Relaxed structures from a DFT study of Zn at the Σ13 (31-40)[0001] symmetric tilt grain boundary in hcp Ru

They can include metastable forms and reference structures, such as a clean host or a free molecule. Learned potentials proposed many of the starting structures, and made any amorphous part.

A slab (144 Ru and 1 Zn atoms, net moment 2.8 μB), relaxed in r2SCAN with the first 24 atoms held:
145
Lattice="8.5247 0 0 4.2623 9.7498 0 0 0 35.93" pbc="T T F"
Ru 5.33 7.684 16.009
Ru 9.592 7.684 16.009
Ru 3.198 2.045 16.14
Ru 7.461 2.045 16.14
Ru 1.067 0.569 16.972
Ru 5.33 0.569 16.972
Ru 3.198 4.705 17.089
Ru 7.461 4.705 17.089
Ru 5.33 3.214 17.297
Ru 9.592 3.214 17.297
Ru 3.198 7.139 17.406
Ru 7.461 7.139 17.406
Ru 3.198 2.265 18.526
Ru 7.461 2.265 18.526
Ru 5.33 8.091 18.634
Ru 9.592 8.091 18.634
Ru 7.461 9.581 18.842
Ru 11.723 9.581 18.842
Ru 5.33 5.447 18.957
Ru 9.592 5.447 18.957
Ru 3.198 6.922 19.791
Ru 7.461 6.922 19.791
Ru 5.33 2.812 19.922
Ru 9.592 2.812 19.922
Zn 11.721 8.877 5.883
Ru 5.374 7.486 6.484
Ru 9.543 7.486 6.483
Ru 3.197 1.688 6.699
Ru 7.461 1.697 6.683
Ru 1.097 0.073 7.036
Ru 5.298 0.074 7.037
Ru 3.198 4.253 7.249
Ru 7.46 4.258 7.246
Ru 5.334 2.838 7.647
Ru 9.585 2.84 7.647
Ru 3.197 6.946 7.846
Ru 7.459 6.936 7.878
Ru 5.324 5.453 8.269
Ru 9.597 5.453 8.269
Ru 7.459 9.549 8.525
Ru 11.722 9.566 8.524
Ru 5.323 8.072 8.97
Ru 9.596 8.072 8.97
Ru 3.197 2.456 9.138
Ru 7.46 2.458 9.146
Ru 1.068 0.969 9.57
Ru 5.327 0.968 9.57
Ru 3.198 5.075 9.763
Ru 7.46 5.076 9.769
Ru 5.328 3.579 10.227
Ru 9.591 3.579 10.227
Ru 7.46 7.687 10.476
Ru 11.723 7.688 10.47
Ru 5.327 6.188 10.861
Ru 9.594 6.188 10.861
Ru 3.198 0.563 11.082
Ru 7.46 0.566 11.073
Ru 5.329 8.825 11.572
Ru 9.591 8.825 11.571
Ru 3.198 3.193 11.776
Ru 7.46 3.193 11.776
Ru 1.066 1.685 12.155
Ru 5.33 1.685 12.155
Ru 3.198 5.81 12.366
Ru 7.46 5.81 12.366
Ru 5.328 4.324 12.872
Ru 9.591 4.324 12.872
Ru 7.46 8.441 13.09
Ru 11.722 8.44 13.09
Ru 5.33 6.936 13.44
Ru 9.591 6.936 13.44
Ru 3.198 1.293 13.65
Ru 7.46 1.291 13.651
Ru 5.329 9.571 14.222
Ru 9.591 9.571 14.222
Ru 3.198 3.932 14.375
Ru 7.46 3.933 14.374
Ru 1.067 2.425 14.728
Ru 5.33 2.425 14.728
Ru 3.198 6.528 14.929
Ru 7.46 6.527 14.93
Ru 5.329 5.077 15.478
Ru 9.592 5.077 15.478
Ru 7.46 9.199 15.752
Ru 11.723 9.199 15.75
Ru 3.198 4.327 20.178
Ru 7.46 4.327 20.178
Ru 1.067 0.204 20.452
Ru 5.329 0.204 20.453
Ru 3.198 1.655 21.001
Ru 7.46 1.655 21.001
Ru 5.33 7.302 21.201
Ru 9.592 7.302 21.202
Ru 7.46 8.809 21.554
Ru 11.722 8.809 21.554
Ru 5.329 4.699 21.71
Ru 9.591 4.699 21.71
Ru 3.198 6.171 22.283
Ru 7.46 6.171 22.283
Ru 1.067 2.063 22.49
Ru 5.329 2.063 22.49
Ru 3.198 3.568 22.841
Ru 7.46 3.568 22.841
Ru 5.329 9.199 23.059
Ru 9.591 9.2 23.059
Ru 3.198 0.938 23.564
Ru 7.46 0.937 23.564
Ru 5.329 6.56 23.779
Ru 9.592 6.56 23.779
Ru 7.46 8.07 24.159
Ru 11.722 8.07 24.159
Ru 5.329 3.954 24.353
Ru 9.591 3.954 24.353
Ru 3.198 5.44 24.853
Ru 7.46 5.44 24.853
Ru 1.067 1.313 25.067
Ru 5.329 1.313 25.067
Ru 3.198 2.816 25.449
Ru 7.46 2.816 25.449
Ru 5.329 8.462 25.707
Ru 9.591 8.462 25.707
Ru 3.198 0.206 26.168
Ru 7.46 0.206 26.168
Ru 5.329 5.846 26.362
Ru 9.591 5.846 26.362
Ru 7.46 7.339 26.79
Ru 11.723 7.339 26.79
Ru 5.329 3.2 26.95
Ru 9.591 3.2 26.95
Ru 3.197 4.67 27.437
Ru 7.46 4.67 27.437
Ru 1.067 0.572 27.659
Ru 5.329 0.573 27.659
Ru 3.196 2.08 28.069
Ru 7.459 2.08 28.069
Ru 5.329 7.711 28.282
Ru 9.591 7.712 28.282
Ru 7.46 9.136 28.684
Ru 11.722 9.135 28.684
Ru 5.329 4.928 28.871
Ru 9.591 4.927 28.871
Ru 3.196 6.565 29.231
Ru 7.461 6.566 29.232
Ru 9.591 2.649 29.432
Ru 5.328 2.65 29.431

A slab (143 Ru and 1 Zn atoms, net moment 3.6 μB), relaxed in r2SCAN with the first 24 atoms held:
144
Lattice="8.5247 0 0 4.2623 9.7498 0 0 0 35.93" pbc="T T F"
Ru 5.33 7.684 16.009
Ru 9.592 7.684 16.009
Ru 3.198 2.045 16.14
Ru 7.461 2.045 16.14
Ru 1.067 0.569 16.972
Ru 5.33 0.569 16.972
Ru 3.198 4.705 17.089
Ru 7.461 4.705 17.089
Ru 5.33 3.214 17.297
Ru 9.592 3.214 17.297
Ru 3.198 7.139 17.406
Ru 7.461 7.139 17.406
Ru 3.198 2.265 18.526
Ru 7.461 2.265 18.526
Ru 5.33 8.091 18.634
Ru 9.592 8.091 18.634
Ru 7.461 9.581 18.842
Ru 11.723 9.581 18.842
Ru 5.33 5.447 18.957
Ru 9.592 5.447 18.957
Ru 3.198 6.922 19.791
Ru 7.461 6.922 19.791
Ru 5.33 2.812 19.922
Ru 9.592 2.812 19.922
Ru 5.33 7.522 6.499
Ru 9.589 7.522 6.499
Ru 3.197 1.688 6.7
Ru 7.46 1.688 6.7
Ru 1.067 0.05 7.06
Ru 5.329 0.05 7.06
Ru 3.198 4.258 7.247
Ru 7.46 4.258 7.247
Ru 5.329 2.834 7.649
Ru 9.591 2.834 7.649
Ru 3.196 6.953 7.861
Ru 7.459 6.952 7.862
Ru 5.329 5.445 8.273
Ru 9.592 5.445 8.273
Ru 7.46 9.542 8.494
Ru 11.722 9.542 8.494
Ru 5.329 8.072 8.981
Ru 9.591 8.072 8.981
Ru 3.198 2.462 9.142
Ru 7.46 2.462 9.142
Ru 1.067 0.969 9.569
Ru 5.329 0.969 9.569
Ru 3.198 5.079 9.764
Ru 7.461 5.078 9.764
Ru 5.329 3.585 10.224
Ru 9.591 3.585 10.224
Ru 7.46 7.689 10.482
Ru 11.723 7.688 10.482
Ru 5.33 6.185 10.864
Ru 9.592 6.185 10.864
Ru 3.198 0.563 11.078
Ru 7.46 0.563 11.078
Ru 5.329 8.827 11.578
Ru 9.591 8.827 11.578
Ru 3.198 3.193 11.772
Ru 7.46 3.193 11.772
Ru 1.067 1.683 12.152
Ru 5.329 1.683 12.152
Ru 3.198 5.81 12.367
Ru 7.46 5.81 12.367
Ru 5.329 4.322 12.872
Ru 9.591 4.322 12.872
Ru 7.46 8.441 13.091
Ru 11.722 8.441 13.09
Ru 5.329 6.936 13.441
Ru 9.592 6.936 13.441
Ru 3.198 1.294 13.648
Ru 7.46 1.294 13.648
Ru 5.329 9.572 14.221
Ru 9.591 9.572 14.221
Ru 3.198 3.932 14.377
Ru 7.46 3.932 14.377
Ru 1.067 2.425 14.729
Ru 5.33 2.425 14.73
Ru 3.198 6.528 14.931
Ru 7.46 6.527 14.931
Ru 5.329 5.077 15.479
Ru 9.592 5.077 15.479
Ru 7.461 9.199 15.752
Ru 11.723 9.199 15.752
Ru 3.197 4.327 20.182
Ru 7.461 4.327 20.182
Ru 1.067 0.205 20.452
Ru 5.329 0.206 20.453
Ru 3.198 1.655 21.001
Ru 7.46 1.655 21.001
Ru 5.33 7.303 21.202
Ru 9.592 7.3 21.203
Ru 7.461 8.809 21.554
Ru 11.721 8.809 21.554
Ru 5.329 4.698 21.707
Ru 9.591 4.698 21.713
Ru 3.197 6.169 22.282
Ru 7.461 6.169 22.282
Ru 1.067 2.064 22.49
Ru 5.329 2.063 22.491
Ru 3.195 3.569 22.84
Ru 7.463 3.569 22.841
Ru 5.329 9.198 23.053
Ru 9.591 9.197 23.062
Ru 3.195 0.938 23.562
Ru 7.463 0.938 23.563
Ru 5.329 6.565 23.777
Ru 9.592 6.56 23.774
Ru 7.457 8.069 24.156
Ru 11.725 8.069 24.156
Ru 9.591 3.938 24.382
Ru 5.329 3.954 24.357
Ru 3.199 5.439 24.852
Ru 7.459 5.439 24.852
Ru 1.067 1.316 25.083
Ru 5.329 1.314 25.063
Ru 3.201 2.818 25.462
Ru 7.458 2.818 25.46
Ru 5.329 8.47 25.705
Ru 9.591 8.46 25.696
Ru 3.204 0.205 26.16
Ru 7.454 0.206 26.16
Ru 5.329 5.842 26.361
Ru 9.591 5.835 26.384
Ru 7.459 7.33 26.788
Ru 11.723 7.33 26.788
Ru 5.329 3.217 26.945
Ru 9.59 3.231 26.935
Ru 3.202 4.683 27.419
Ru 7.455 4.684 27.42
Ru 5.329 0.549 27.659
Ru 1.066 0.561 27.664
Ru 3.248 2.066 28.053
Ru 7.407 2.067 28.055
Ru 5.328 7.725 28.271
Ru 9.591 7.686 28.288
Ru 7.469 9.144 28.665
Ru 11.714 9.145 28.666
Ru 5.329 4.94 28.889
Ru 9.591 5.027 28.889
Ru 3.23 6.58 29.24
Ru 7.427 6.58 29.24
Ru 5.327 2.635 29.435
Zn 9.59 2.47 29.452

A slab (143 Ru and 1 Zn atoms, net moment 0.6 μB), relaxed in r2SCAN with the first 24 atoms held:
144
Lattice="8.5247 0 0 4.2623 9.7498 0 0 0 35.93" pbc="T T F"
Ru 5.33 7.684 16.009
Ru 9.592 7.684 16.009
Ru 3.198 2.045 16.14
Ru 7.461 2.045 16.14
Ru 1.067 0.569 16.972
Ru 5.33 0.569 16.972
Ru 3.198 4.705 17.089
Ru 7.461 4.705 17.089
Ru 5.33 3.214 17.297
Ru 9.592 3.214 17.297
Ru 3.198 7.139 17.406
Ru 7.461 7.139 17.406
Ru 3.198 2.265 18.526
Ru 7.461 2.265 18.526
Ru 5.33 8.091 18.634
Ru 9.592 8.091 18.634
Ru 7.461 9.581 18.842
Ru 11.723 9.581 18.842
Ru 5.33 5.447 18.957
Ru 9.592 5.447 18.957
Ru 3.198 6.922 19.791
Ru 7.461 6.922 19.791
Ru 5.33 2.812 19.922
Ru 9.592 2.812 19.922
Ru 5.328 7.522 6.499
Ru 9.591 7.523 6.499
Ru 3.197 1.688 6.7
Ru 7.46 1.688 6.7
Ru 1.067 0.051 7.06
Ru 5.329 0.051 7.06
Ru 3.198 4.259 7.247
Ru 7.46 4.258 7.247
Ru 5.329 2.835 7.649
Ru 9.591 2.835 7.649
Ru 3.196 6.953 7.862
Ru 7.459 6.953 7.862
Ru 5.329 5.445 8.273
Ru 9.592 5.445 8.273
Ru 7.46 9.543 8.494
Ru 11.722 9.543 8.494
Ru 5.329 8.072 8.981
Ru 9.591 8.072 8.981
Ru 3.198 2.462 9.142
Ru 7.46 2.462 9.142
Ru 1.067 0.969 9.569
Ru 5.329 0.969 9.569
Ru 3.198 5.079 9.763
Ru 7.461 5.079 9.764
Ru 5.329 3.585 10.224
Ru 9.591 3.585 10.224
Ru 7.46 7.689 10.482
Ru 11.723 7.689 10.482
Ru 5.329 6.186 10.864
Ru 9.592 6.186 10.864
Ru 3.198 0.563 11.078
Ru 7.46 0.563 11.078
Ru 5.329 8.827 11.578
Ru 9.591 8.827 11.578
Ru 3.198 3.193 11.772
Ru 7.46 3.193 11.772
Ru 1.067 1.683 12.152
Ru 5.329 1.683 12.152
Ru 3.198 5.81 12.367
Ru 7.46 5.81 12.367
Ru 5.328 4.322 12.873
Ru 9.591 4.323 12.872
Ru 7.46 8.441 13.09
Ru 11.722 8.441 13.09
Ru 5.329 6.936 13.441
Ru 9.592 6.936 13.441
Ru 3.198 1.294 13.648
Ru 7.46 1.294 13.648
Ru 5.329 9.572 14.222
Ru 9.592 9.572 14.222
Ru 3.198 3.932 14.377
Ru 7.46 3.932 14.377
Ru 1.067 2.425 14.729
Ru 5.33 2.425 14.73
Ru 3.198 6.528 14.93
Ru 7.46 6.528 14.93
Ru 5.329 5.077 15.479
Ru 9.592 5.077 15.479
Ru 7.46 9.199 15.753
Ru 11.723 9.199 15.753
Ru 3.198 4.327 20.181
Ru 7.46 4.326 20.177
Ru 1.067 0.203 20.455
Ru 5.33 0.203 20.455
Ru 3.198 1.657 21.002
Ru 7.46 1.655 21.003
Ru 5.329 7.302 21.202
Ru 9.592 7.302 21.202
Ru 7.46 8.809 21.556
Ru 11.722 8.808 21.556
Ru 5.329 4.699 21.71
Ru 9.591 4.699 21.71
Ru 3.198 6.172 22.28
Ru 7.46 6.17 22.282
Ru 1.067 2.064 22.49
Ru 5.329 2.064 22.49
Ru 3.198 3.565 22.839
Ru 7.46 3.569 22.841
Ru 5.325 9.199 23.059
Ru 9.594 9.199 23.059
Ru 3.198 0.938 23.561
Ru 7.46 0.937 23.559
Ru 5.333 6.558 23.777
Ru 9.588 6.558 23.777
Ru 7.46 8.072 24.162
Ru 11.722 8.072 24.182
Ru 5.33 3.954 24.354
Ru 9.59 3.954 24.354
Ru 3.198 5.439 24.857
Ru 7.46 5.439 24.853
Ru 1.065 1.31 25.065
Ru 5.331 1.31 25.065
Ru 7.46 2.815 25.447
Ru 3.198 2.82 25.462
Ru 5.332 8.46 25.718
Ru 9.587 8.46 25.718
Ru 3.198 0.205 26.169
Ru 7.46 0.205 26.18
Ru 9.587 5.85 26.36
Ru 5.333 5.85 26.359
Ru 11.722 7.329 26.729
Ru 7.46 7.345 26.795
Ru 5.325 3.193 26.956
Ru 9.594 3.193 26.955
Ru 3.198 4.665 27.396
Ru 7.459 4.664 27.421
Ru 1.076 0.585 27.655
Ru 5.32 0.585 27.655
Ru 3.197 2.074 28.08
Ru 7.459 2.067 28.077
Ru 5.323 7.687 28.29
Ru 9.597 7.686 28.29
Ru 7.46 9.144 28.677
Ru 11.722 9.133 28.67
Ru 5.383 4.937 28.86
Ru 9.538 4.939 28.859
Ru 7.46 6.581 29.237
Zn 3.198 6.493 29.29
Ru 5.33 2.654 29.433
Ru 9.589 2.654 29.433
